Relaxed surfaces of Cr3Tc2C4 (R3m)

Miller indices refer to the conventional cell with roughly a = 2.7 Å, c = 38.3 Å. A slab's termination, or an adsorbate's site, needn't be the most stable one. Unless it was free, the lattice is the bulk crystal's, which may come from another functional.

A (0001) slab (4 C, 3 Cr and 2 Tc atoms), relaxed in r2SCAN:
9
Lattice="2.7442 0 0 -1.3721 2.3765 0 0 0 24.9856" pbc="T T F"
Tc 0 0 7.275
C 0 1.584 8.57
Cr 0 0 9.916
C 0 1.584 11.199
Cr 0 0 12.501
C 0 1.584 13.8
Cr 0 0 15.086
C 0 1.584 16.431
Tc 0 0 17.726

A (10-11) slab (40 C, 30 Cr and 20 Tc atoms), relaxed in r2SCAN with the first 30 atoms held:
90
Lattice="5.4883 0 0 -1.3721 12.8368 0 0 0 26.2999" pbc="T T F"
Cr 0 10.4 11.093
Cr 2.744 10.4 11.093
Tc 0 7.719 11.259
Tc 2.744 7.719 11.259
C 0 4.121 11.481
C 2.744 4.121 11.481
C 0 1.506 11.643
C 2.744 1.506 11.643
C 1.372 11.741 11.804
C 4.116 11.741 11.804
C 1.372 9.151 11.964
C 4.116 9.151 11.964
Tc 0 5.555 12.98
Tc 2.744 5.555 12.98
Cr 0 2.872 13.146
Cr 2.744 2.872 13.146
Cr 0 0.293 13.305
Cr 2.744 0.293 13.305
Cr 1.372 10.547 13.465
Cr 4.116 10.547 13.465
Tc 1.372 7.866 13.631
Tc 4.116 7.866 13.631
C 1.372 4.268 13.853
C 4.116 4.268 13.853
C 1.372 1.653 14.015
C 4.116 1.653 14.015
C 0 11.888 14.176
C 2.744 11.888 14.176
C 0 9.297 14.336
C 2.744 9.297 14.336
C 2.744 8.913 8.137
Tc 0.001 5.32 8.212
Tc 2.744 5.251 8.186
Cr 0.001 2.587 8.582
Cr 2.743 2.587 8.594
Cr 2.761 0.057 8.771
Cr 5.471 0.056 8.775
Cr 1.394 10.235 8.848
Cr 4.093 10.237 8.847
Tc 1.342 7.495 8.884
Tc 4.147 7.496 8.884
C 1.367 3.988 8.999
C 4.122 3.986 9.001
C 1.371 1.36 9.301
C 4.117 1.374 9.311
C 0 11.6 9.333
C 2.744 11.591 9.427
C 0 8.978 9.48
C 2.744 9.005 9.657
Tc 1.38 5.415 10.551
Tc 4.108 5.417 10.552
Cr 1.372 2.748 10.796
Cr 4.116 2.752 10.8
Cr 1.371 0.153 10.959
Cr 4.117 0.156 10.97
Tc 1.372 5.709 15.38
Tc 4.116 5.708 15.38
Cr 1.373 3.036 15.507
Cr 4.115 3.035 15.508
Cr 1.373 0.442 15.647
Cr 4.115 0.441 15.642
Cr 0 10.683 15.827
Cr 2.744 10.685 15.815
Tc -0.001 7.986 15.987
Tc 2.744 8.005 16.071
C 0 4.424 16.229
C 2.744 4.427 16.236
C 0 1.803 16.325
C 2.744 1.801 16.322
C 1.378 12.024 16.47
C 4.11 12.023 16.47
C 1.343 9.416 16.743
C 4.145 9.416 16.743
Tc 0 5.78 17.834
Tc 2.743 5.818 17.807
Cr 0.001 3.133 17.877
Cr 2.742 3.145 17.88
Cr 0.009 0.578 17.963
Cr 2.734 0.581 17.963
Cr 1.44 10.865 18.177
Cr 4.047 10.866 18.177
Tc 1.392 8.204 18.328
Tc 4.094 8.204 18.328
C 1.372 1.889 18.429
C 4.115 1.901 18.398
C 1.373 4.572 18.473
C 4.114 4.574 18.469
C 0 11.972 18.576
C 2.743 12.129 18.578
C 2.744 9.46 19.039

A (10-14) slab (20 C, 15 Cr and 10 Tc atoms), relaxed in r2SCAN with the first 16 atoms held:
45
Lattice="2.7442 0 0 0 13.1983 0 0 0 26.0131" pbc="T T F"
C 0 2.035 11.246
Cr 1.372 11.256 11.414
Tc 0 6.258 11.834
C 0 12.703 11.872
Tc 1.372 8.649 12.059
Cr 0 3.649 12.479
C 0 10.184 12.495
C 1.372 5.149 12.924
Cr 0 1.14 13.1
C 1.372 2.606 13.553
Cr 0 11.827 13.721
Tc 1.372 6.829 14.141
C 1.372 0.076 14.179
Tc 0 9.219 14.366
Cr 1.372 4.22 14.786
C 1.372 10.754 14.802
Tc 0 5.166 7.165
Tc 1.372 7.529 7.549
C 0 9.035 7.9
Cr 0 2.56 8.038
C 1.372 4.009 8.152
Cr 0 0.086 8.702
C 1.372 1.485 8.96
Cr 0 10.619 9.113
Tc 1.372 5.705 9.437
C 1.372 12.047 9.427
Tc 0 8.035 9.758
Cr 1.372 3.114 10.186
C 1.372 9.615 10.208
C 0 4.603 10.58
Cr 1.372 0.584 10.812
C 0 5.728 15.227
Cr 1.372 1.707 15.374
C 0 3.162 15.806
Cr 1.372 12.388 15.968
C 0 0.612 16.39
Tc 0 7.344 16.547
Tc 1.372 9.862 16.619
Cr 0 4.736 17.09
C 0 11.294 17.187
C 1.372 6.26 17.406
Cr 0 2.24 17.647
C 1.372 3.597 17.844
Cr 0 12.967 18.154
C 1.372 0.943 18.501

A (01-12) slab (20 C, 15 Cr and 10 Tc atoms), relaxed in r2SCAN with the first 16 atoms held:
45
Lattice="2.7442 0 0 0 12.9099 0 0 0 25.7903" pbc="T T F"
Tc 1.372 4.356 10.873
C 0 10.654 10.853
C 0 0.331 11.173
C 0 2.931 11.495
Tc 0 6.509 11.937
Cr 0 9.175 12.267
Cr 0 11.742 12.584
Cr 0 1.397 12.901
C 1.372 7.786 12.893
Tc 0 4.065 13.231
C 1.372 10.362 13.212
C 1.372 0.039 13.532
C 1.372 2.64 13.853
Tc 1.372 6.217 14.296
Cr 1.372 8.883 14.625
Cr 1.372 11.451 14.943
Tc 0 5.609 7.349
C 1.372 6.969 7.253
Cr 0 8.267 7.916
C 1.372 9.615 7.952
Cr 0 10.966 8.309
C 1.372 12.342 8.269
Cr 0 0.76 8.615
C 1.372 2.18 8.57
Tc 0 3.596 8.715
Tc 1.372 6.633 9.557
Cr 1.372 9.417 9.975
Cr 1.372 12.026 10.303
C 0 7.978 10.362
Cr 1.372 1.683 10.619
C 0 7.472 15.244
Cr 1.372 1.127 15.252
C 0 10.069 15.513
Tc 1.372 3.794 15.612
C 0 12.679 15.834
C 0 2.38 16.223
Tc 0 5.979 16.75
Cr 0 8.618 16.982
Cr 0 11.166 17.23
C 1.372 7.166 17.472
Cr 0 0.772 17.612
C 1.372 9.804 17.597
C 1.372 12.411 17.93
Tc 0 3.356 17.997
C 1.372 2.095 18.477
